Relaxed structures: Pnma CaTiO3(100) on F-43m SiC(110)

1 cell of CaTiO3(100) on 3 of SiC(110), with [001] along [1-1-2]; the film is strained by −0.6% and −1.1% in the plane and +0.7% along its normal. The learned potential PET-MAD placed the film on the substrate, for up to three pairs of terminations. DFT then relaxed up to 6 Å on each side of the interface, with the rest of the substrate held and the rest of the film rigid, and the same atoms of each slab alone.

The interface (36 C, 14 Ca, 42 O, 36 Si and 14 Ti atoms), relaxed in r2SCAN+rVV10:
142
Lattice="3.0762 4.3503 0 -6.1523 4.3503 0 0 0 50.4" pbc="T T F"
C -0.002 1.129 6.973
C -3.079 5.479 6.973
C -0.002 5.479 6.973
Si -1.542 1.952 7.211
Si -4.618 6.303 7.211
Si -1.542 6.303 7.211
Si -0.001 0.003 8.442
Si -3.077 4.353 8.442
Si -0.001 4.353 8.442
C -4.616 3.291 8.48
C -1.54 3.291 8.48
C 1.536 3.291 8.48
C -0.002 1.084 10.024
C -3.078 5.435 10.024
C -0.002 5.435 10.024
Si -1.539 2.173 10.051
Si 1.537 2.173 10.051
Si -1.539 6.523 10.051
Si -0.001 0.002 11.565
C -4.616 3.267 11.569
C -1.54 3.267 11.569
C 1.536 3.267 11.569
Si -3.077 4.353 11.565
Si -0.001 4.353 11.565
C 0 1.088 13.104
Si -1.538 2.175 13.104
Si 1.538 2.175 13.104
C -3.076 5.438 13.104
C 0 5.438 13.104
Si -1.538 6.525 13.104
Si 0 0 14.642
C -4.614 3.263 14.642
C -1.538 3.263 14.642
C 1.538 3.263 14.642
Si -3.076 4.35 14.642
Si 0 4.35 14.642
C 0 1.088 16.18
Si -1.538 2.175 16.18
Si 1.538 2.175 16.18
C -3.076 5.438 16.18
C 0 5.438 16.18
Si -1.538 6.525 16.18
Si 0 0 17.718
C -4.614 3.263 17.718
C -1.538 3.263 17.718
C 1.538 3.263 17.718
Si -3.076 4.35 17.718
Si 0 4.35 17.718
Si 1.539 2.176 19.247
C 0.003 1.088 19.256
Si -1.533 2.174 19.264
C -3.074 5.436 19.251
C 0 5.443 19.255
Si -1.539 6.53 19.27
C -4.615 3.266 20.824
C -1.53 3.263 20.813
C 1.541 3.257 20.766
Si -3.068 4.346 20.782
Si 3.07 4.349 20.793
Si 0.009 4.357 20.786
C 0.004 1.106 22.338
C -3.057 5.432 22.303
C -0.005 5.462 22.331
Si -4.6 6.515 22.318
Si -1.532 2.179 22.374
Si -1.539 6.535 22.402
C 1.56 3.257 23.737
Si 0.081 4.258 23.746
Si -3.09 4.328 23.781
Si -3.112 8.63 23.78
C -4.625 3.287 23.952
C -1.515 3.281 23.973
O 0.312 5.15 25.137
O -3.301 5.289 25.135
O -0.072 0.701 25.366
Ti -1.578 2.091 25.798
Ca 1.647 2.874 26.12
Ti -4.513 4.04 26.059
Ca -1.473 5.22 26.407
O -2.986 3.097 26.535
O -0.439 2.885 27.113
O -2.416 7.253 27.331
O -4.334 5.337 27.458
O 0.771 5.255 27.739
Ca -0.117 0.74 28.668
O -1.835 4.797 28.657
Ti -0.03 4.003 28.807
Ti -3.22 6.106 28.851
Ca -3.107 2.818 28.996
O 1.668 3.181 29.033
O -0.801 2.515 29.956
O -4.284 5.076 30.039
O -2.231 6.91 30.329
O 0.271 5.035 30.429
Ca 1.411 2.837 31.324
O -2.938 3.212 31.458
Ti -1.638 1.788 31.564
Ti -4.716 3.962 31.565
O -0.339 0.362 31.669
Ca -1.613 5.088 31.804
O -0.495 2.878 32.715
O -4.064 5.405 32.713
O 0.548 5.405 33.153
O -2.035 7.231 33.154
Ca -0.074 0.739 34.065
O -1.876 4.713 34.198
Ti -0.101 3.962 34.305
Ti -3.177 6.138 34.305
O 1.677 3.212 34.41
Ca -3.203 2.836 34.545
O -0.751 2.52 35.456
O -4.321 5.045 35.455
O 0.296 5.044 35.894
O -2.288 6.869 35.896
Ca 1.411 2.837 36.806
O -2.938 3.212 36.94
Ti -1.638 1.788 37.046
Ti -4.716 3.962 37.047
O -0.339 0.362 37.152
Ca -1.613 5.088 37.287
O -0.495 2.878 38.198
O -4.064 5.405 38.195
O 0.535 5.418 38.639
O -2.016 7.223 38.64
Ca -0.048 0.774 39.49
O -1.875 4.716 39.707
Ti -0.064 4.032 39.811
Ti -3.124 6.196 39.811
O 1.664 3.195 39.88
Ca -3.202 2.839 40.051
O -0.831 2.488 40.889
O -4.324 4.958 40.888
O 0.328 4.959 41.387
O -2.379 6.873 41.386
Ca 1.506 2.975 42.336
Ti -1.434 1.956 42.527
Ti -4.623 4.212 42.527
O -3.186 2.863 42.694
Ca -1.569 5.149 42.738
O -0.298 0.418 42.847
O -0.559 3.167 43.445
O -3.772 5.442 43.443

The strained slab of Pnma CaTiO3(100) alone (14 Ca, 42 O and 14 Ti atoms), relaxed in r2SCAN+rVV10:
70
Lattice="3.0762 4.3503 0 -6.1523 4.3503 0 0 0 32" pbc="T T F"
O 0.4 4.813 6.859
O -2.519 6.878 6.859
O -2.919 3.215 7.458
Ca 1.436 2.849 7.582
O -0.07 0.72 7.651
Ti -1.801 1.668 7.78
Ti -4.751 3.754 7.78
Ca -1.653 5.005 7.986
O -0.481 3.008 8.91
O -3.927 5.445 8.909
O 0.658 5.485 9.415
O -1.972 7.344 9.414
Ca -0.024 0.785 10.225
O -1.82 4.769 10.437
Ti -0.091 3.933 10.499
Ti -3.186 6.12 10.499
O 1.726 3.258 10.583
Ca -3.182 2.844 10.821
O -0.687 2.541 11.654
O -4.299 5.095 11.654
O 0.34 5.087 12.115
O -2.24 6.912 12.115
Ca 1.444 2.861 13.015
O -2.904 3.236 13.149
Ti -1.605 1.811 13.255
Ti -4.683 3.985 13.256
O -0.306 0.385 13.361
Ca -1.579 5.112 13.496
O -0.461 2.901 14.407
O -4.031 5.429 14.405
O 0.581 5.429 14.845
O -2.002 7.254 14.846
Ca -0.041 0.762 15.757
O -1.843 4.736 15.89
Ti -0.068 3.985 15.997
Ti -3.144 6.162 15.997
O 1.71 3.235 16.102
Ca -3.17 2.86 16.237
O -0.718 2.544 17.147
O -4.287 5.068 17.147
O 0.33 5.067 17.586
O -2.255 6.892 17.588
Ca 1.444 2.861 18.498
O -2.904 3.236 18.632
Ti -1.605 1.811 18.738
Ti -4.683 3.985 18.739
O -0.306 0.385 18.843
Ca -1.579 5.112 18.979
O -0.461 2.901 19.89
O -4.031 5.429 19.887
O 0.568 5.441 20.331
O -1.982 7.247 20.331
Ca -0.015 0.798 21.182
O -1.841 4.739 21.399
Ti -0.03 4.056 21.503
Ti -3.091 6.22 21.503
O 1.697 3.218 21.572
Ca -3.169 2.863 21.742
O -0.798 2.511 22.58
O -4.29 4.981 22.579
O 0.362 4.982 23.079
O -2.346 6.896 23.077
Ca 1.539 2.998 24.028
Ti -1.401 1.979 24.219
Ti -4.59 4.235 24.218
O -3.153 2.886 24.386
Ca -1.536 5.172 24.43
O -0.265 0.441 24.539
O -0.526 3.19 25.136
O -3.739 5.465 25.135
